Relaxed surfaces of SiNI (Pca21)

Miller indices refer to the conventional cell with roughly a = 5.5 Å, b = 9.3 Å, c = 5.0 Å. A slab's termination, or an adsorbate's site, needn't be the most stable one. Unless it was free, the lattice is the bulk crystal's, which may come from another functional.

A (010) slab (8 I, 8 N and 8 Si atoms), relaxed in r2SCAN+rVV10:
24
Lattice="4.9431 0 0 0 5.647 0 0 0 29.349" pbc="T T F"
I 3.544 2.836 7.169
I 1.072 5.634 7.169
Si 3.842 3.392 9.514
Si 1.37 5.079 9.514
N 0.592 3.556 9.892
N 3.064 4.915 9.892
N 0.593 0.732 10.397
N 3.064 2.092 10.397
Si 3.842 0.569 10.775
Si 1.37 2.255 10.775
I 3.539 0.012 13.123
I 1.067 2.812 13.123
I 3.539 2.835 16.226
I 1.067 5.635 16.226
Si 3.842 3.392 18.574
Si 1.37 5.078 18.574
N 0.593 3.555 18.952
N 3.064 4.915 18.952
N 0.592 0.732 19.457
N 3.064 2.091 19.457
Si 3.842 0.568 19.836
Si 1.37 2.255 19.836
I 3.544 0.013 22.18
I 1.072 2.811 22.18

A (010) slab (12 I, 12 N and 12 Si atoms), relaxed in r2SCAN+rVV10 with the first 12 atoms held:
36
Lattice="4.9431 0 0 0 5.647 0 0 0 38.4643" pbc="T T F"
I 3.544 2.837 16.255
I 1.073 5.634 16.255
Si 3.841 3.392 18.602
Si 1.369 5.078 18.602
N 0.591 3.556 18.982
N 3.062 4.915 18.982
N 0.591 0.732 19.482
N 3.062 2.091 19.482
Si 3.841 0.569 19.862
Si 1.369 2.254 19.862
I 3.544 0.013 22.209
I 1.073 2.81 22.209
I 3.544 2.836 7.169
I 1.072 5.634 7.169
Si 3.842 3.392 9.514
Si 1.37 5.079 9.514
N 0.592 3.556 9.892
N 3.064 4.915 9.892
N 0.593 0.732 10.397
N 3.064 2.092 10.397
Si 3.842 0.569 10.775
Si 1.37 2.255 10.775
I 3.539 0.012 13.123
I 1.067 2.812 13.123
I 3.539 2.835 25.341
I 1.067 5.635 25.341
Si 3.842 3.392 27.689
Si 1.37 5.078 27.689
N 0.593 3.555 28.068
N 3.064 4.915 28.068
N 0.592 0.732 28.572
N 3.064 2.091 28.572
Si 3.842 0.568 28.951
Si 1.37 2.255 28.951
I 3.544 0.013 31.295
I 1.072 2.811 31.295
